Relaxed point defects in Bi4Ti9O18 (P-1)

Each is one defect in a periodic cell, named by the atoms that it adds and removes. Nearby atoms may have rearranged, and its site needn't be the most stable one. Unless it was free, the lattice is the bulk crystal's, which may come from another functional.

One O vacancy (Bi16O71Ti36), relaxed in r2SCAN:
123
Lattice="-3.9191 -7.0486 0.0028 -5.5649 7.0486 -0.005 0.652 1.4615 -30.1773" pbc="T T T"
O -3.971 -3.172 -28.847
O -5.8 -0.864 -28.848
O -1.063 -0.844 -28.777
O -7.667 1.507 -28.75
O -2.926 1.506 -28.77
O -4.788 3.856 -28.781
Ti -3.054 -4.34 -27.796
Ti -4.886 -2.018 -27.797
Ti -6.717 0.306 -27.799
Ti -1.996 0.325 -27.754
Ti -3.856 2.688 -27.755
Ti -5.708 5.031 -27.749
O -3.44 -0.838 -27.166
O -7.148 3.811 -27.152
O -2.413 3.852 -27.167
O -4.269 6.251 -27.154
O -5.34 1.526 -27.139
O -0.511 1.487 -27.139
O -3.975 -3.18 -26.202
O -5.798 -0.855 -26.202
O -4.776 3.883 -26.153
O -1.077 -0.868 -26.148
O -2.925 1.507 -26.141
Ti -2.537 -2.035 -25.562
Ti -4.383 0.328 -25.56
Ti -6.222 2.689 -25.591
Ti -1.469 2.687 -25.559
Ti -3.316 5.048 -25.566
Ti -5.194 7.375 -25.596
O -3.46 -0.855 -24.523
O -5.379 1.448 -24.534
O -0.462 1.575 -24.535
O -7.24 3.793 -24.537
O -2.393 3.87 -24.524
O -4.178 6.273 -24.539
Bi -7.393 1.121 -21.601
Bi -2.651 1.121 -21.588
Bi -4.582 -2.467 -21.49
Bi -5.407 4.581 -21.494
Bi -4.995 0.064 -19.893
Bi -0.248 0.066 -19.892
Bi -2.181 -3.529 -19.791
Bi -3.006 3.525 -19.796
O -4.2 -4.033 -16.818
O -6.05 -1.68 -16.817
O -1.307 -1.68 -16.816
O -7.903 0.668 -16.821
O -3.161 0.669 -16.819
O -5.022 3.016 -16.822
Ti -3.267 -5.205 -15.778
Ti -5.123 -2.856 -15.777
Ti -6.977 -0.505 -15.778
Ti -2.235 -0.505 -15.777
Ti -4.09 1.844 -15.782
Ti -5.946 4.193 -15.781
O -3.679 -1.681 -15.174
O -5.533 0.67 -15.175
O -0.791 0.67 -15.174
O -7.39 3.019 -15.177
O -2.648 3.019 -15.176
O -4.502 5.368 -15.177
O -4.195 -4.029 -14.179
O -6.049 -1.68 -14.18
O -1.307 -1.68 -14.179
O -7.906 0.67 -14.183
O -3.164 0.67 -14.182
O -5.018 3.02 -14.183
Ti -2.751 -2.854 -13.575
Ti -4.608 -0.505 -13.575
Ti -6.462 1.844 -13.581
Ti -1.72 1.844 -13.579
Ti -3.574 4.195 -13.579
Ti -5.431 6.544 -13.579
O -3.676 -1.677 -12.535
O -5.536 0.671 -12.538
O -0.794 0.671 -12.537
O -7.389 3.02 -12.54
O -2.647 3.02 -12.539
O -4.499 5.372 -12.539
Bi -5.796 -2.043 -9.56
Bi -6.619 5.006 -9.564
Bi -8.562 1.417 -9.468
Bi -3.82 1.417 -9.467
Bi -3.396 -3.102 -7.86
Bi -4.219 3.947 -7.864
Bi -6.162 0.361 -7.767
Bi -1.42 0.361 -7.766
O -4.61 -4.657 -4.796
O -6.461 -2.307 -4.798
O -1.719 -2.307 -4.798
O -8.321 0.04 -4.802
O -3.579 0.04 -4.802
O -5.433 2.391 -4.802
Ti -3.681 -5.833 -3.755
Ti -5.536 -3.481 -3.754
Ti -7.39 -1.132 -3.759
Ti -2.648 -1.132 -3.759
Ti -4.504 1.217 -3.76
Ti -6.358 3.567 -3.759
O -4.091 -2.307 -3.158
O -5.948 0.043 -3.159
O -1.206 0.043 -3.158
O -7.804 2.392 -3.164
O -3.061 2.392 -3.162
O -4.913 4.742 -3.162
O -4.61 -4.655 -2.16
O -6.462 -2.307 -2.162
O -1.72 -2.308 -2.164
O -8.319 0.044 -2.166
O -3.577 0.044 -2.167
O -5.433 2.394 -2.167
Ti -5.02 -1.13 -1.551
Ti -6.874 1.219 -1.555
Ti -2.134 1.218 -1.552
Ti -3.989 3.569 -1.554
Ti -5.844 5.917 -1.557
Ti -3.165 -3.481 -1.55
O -4.082 -2.296 -0.528
O -5.948 0.046 -0.527
O -1.207 0.042 -0.526
O -7.802 2.393 -0.53
O -3.073 2.385 -0.531
O -4.917 4.744 -0.53
